Relaxed structures: C2/c Nb2O5(100) on R-3 MgTiO3(01-12)

1 cell of Nb2O5(100) on 1 of MgTiO3(01-12), with [010] along [2-1-10]; the film is strained by +3.6% and −1.8% in the plane and −0.6% along its normal. The learned potential PET-MAD placed the film on the substrate, for up to three pairs of terminations. DFT then relaxed up to 6 Å on each side of the interface, with the rest of the substrate held and the rest of the film rigid, and the same atoms of each slab alone.

The strained slab of C2/c Nb2O5(100) alone (12 Nb and 30 O atoms), relaxed in r2SCAN+rVV10:
42
Lattice="5.0446 0 0 0 5.4458 0 0 0 30.72" pbc="T T F"
O 1.241 2.014 6.676
O 1.389 4.733 6.668
O 3.74 2.177 7.344
O 3.934 4.904 7.348
Nb 2.456 0.661 7.407
Nb 0.145 3.387 7.412
O 1.913 0.595 9.22
O 0.688 3.321 9.225
O 4.119 1.413 10.583
O 3.523 4.135 10.583
Nb 2.527 0.138 10.962
Nb 0.07 2.861 10.964
O 1.666 2.006 11.74
O 0.933 4.73 11.74
O 3.462 0.317 12.853
O 4.183 3.041 12.855
Nb 2.601 2.193 13.639
Nb 5.041 4.916 13.642
O 1.032 0.881 14.027
O 1.567 3.605 14.024
O 3.275 1.713 15.365
O 4.368 4.433 15.366
O 1.033 2.534 16.706
O 1.566 5.257 16.705
Nb 2.602 1.221 17.087
Nb 5.039 3.943 17.089
O 4.183 0.37 17.877
O 3.46 3.096 17.876
O 1.66 1.413 18.983
O 0.939 4.134 18.98
Nb 0.065 0.57 19.754
Nb 2.535 3.293 19.753
O 4.128 2.017 20.148
O 3.514 4.74 20.152
O 0.668 0.093 21.505
O 1.926 2.813 21.501
Nb 0.137 0.056 23.312
Nb 2.454 2.776 23.309
O 3.701 1.217 23.417
O 3.925 3.942 23.418
O 1.212 1.417 24.058
O 1.37 4.138 24.052
